Relaxed point defects in Na2NiZnO4 (P2/c)

Each is one defect in a periodic cell, named by the atoms that it adds and removes. Nearby atoms may have rearranged, and its site needn't be the most stable one. Unless it was free, the lattice is the bulk crystal's, which may come from another functional.

One Na vacancy (Na23Ni12O48Zn12, net moment 0.9 μB), relaxed in r2SCAN+U:
95
Lattice="7.1365 6.0094 -4.8078 7.1365 -6.0094 -4.8078 -23.7314 0 4.763" pbc="T T T"
Na 11.079 -0.761 -8.391
O 9.11 2.084 -7.375
O 8.973 -0.658 -7.242
O 6.871 0.681 -7.221
Zn 7.551 -3.709 -5.981
Na 4.772 -2.273 -6.021
Ni 2.033 -0.702 -6.013
Ni 7.511 -0.702 -6.029
Na -0.746 0.712 -6.041
Na 4.772 0.744 -6.021
Zn 7.536 2.303 -6.017
O -2.735 -2.101 -5.016
O 2.793 -2.08 -4.964
O 2.776 3.9 -4.966
O -2.841 0.64 -4.855
O -4.962 -0.661 -4.817
O 0.571 -0.658 -4.8
O 6.065 -0.65 -4.789
O 2.673 0.681 -4.821
O 6.056 5.324 -4.794
O 5.938 -3.933 -4.665
O 0.434 2.084 -4.667
O 5.963 2.087 -4.643
Na -1.558 -3.742 -3.658
Na -1.535 -0.761 -3.651
Ni -9.893 0.703 -3.656
Ni 1.199 -5.293 -3.629
Na 3.958 -3.74 -3.614
Zn -4.321 -2.304 -3.64
Zn 1.202 -2.305 -3.627
Na 3.96 -0.716 -3.581
Na -7.094 -0.645 -3.64
Ni -4.295 0.703 -3.623
Ni 1.208 0.716 -3.605
Na -1.551 2.269 -3.62
Na 3.965 2.267 -3.576
Zn -4.345 3.687 -3.621
Zn 1.206 3.705 -3.607
O -9.086 -3.927 -2.59
O -3.556 -3.923 -2.591
O -9.155 2.074 -2.618
O -3.531 2.076 -2.569
O -9.225 -0.661 -2.462
O 1.964 2.088 -2.542
O -5.779 -5.356 -2.407
O -3.648 -0.685 -2.44
O 1.857 -0.647 -2.409
O -11.346 0.64 -2.424
O -5.725 0.637 -2.39
O -0.261 0.65 -2.397
O -3.658 5.36 -2.445
O -11.452 -2.101 -2.264
O -5.898 -2.081 -2.281
O -0.369 -2.109 -2.268
O -0.386 3.929 -2.27
O -5.842 3.956 -2.236
Na -7.829 0.78 -1.358
Na -7.886 3.639 -1.369
Zn -5.144 2.301 -1.253
Zn -10.647 -3.717 -1.224
Zn -5.129 -3.707 -1.218
Na -7.892 -2.258 -1.232
Na -2.365 -2.284 -1.213
Ni -10.673 -0.72 -1.231
Ni -5.111 -0.721 -1.22
Ni 0.381 -0.721 -1.206
Na -13.442 0.712 -1.238
Na -2.365 0.714 -1.213
Zn -10.677 2.293 -1.247
Na -13.432 3.752 -1.239
Ni -10.651 5.29 -1.24
Na -13.438 -2.37 -1.102
O -15.482 -2.054 -0.235
O -9.888 -2.083 -0.18
O -15.426 3.928 -0.19
O -15.599 -5.373 -0.081
O -15.545 0.654 -0.064
O -10.015 0.657 -0.059
O -12.121 -0.667 -0.001
O -6.586 -0.647 -0.017
O -4.468 0.65 -0.029
O -12.169 -3.936 0.146
O -12.238 2.082 0.119
O -6.694 2.088 0.116
Zn -16.979 -2.322 1.15
Na -14.23 -0.818 1.168
Na -8.689 -0.716 1.155
Ni -16.997 0.709 1.163
Ni -11.464 0.709 1.174
Na -14.23 2.271 1.168
Zn -17.003 3.705 1.169
O -16.34 -0.667 2.338
O -18.445 0.657 2.396
O -18.572 -2.083 2.517
Na -20.632 0.78 3.695
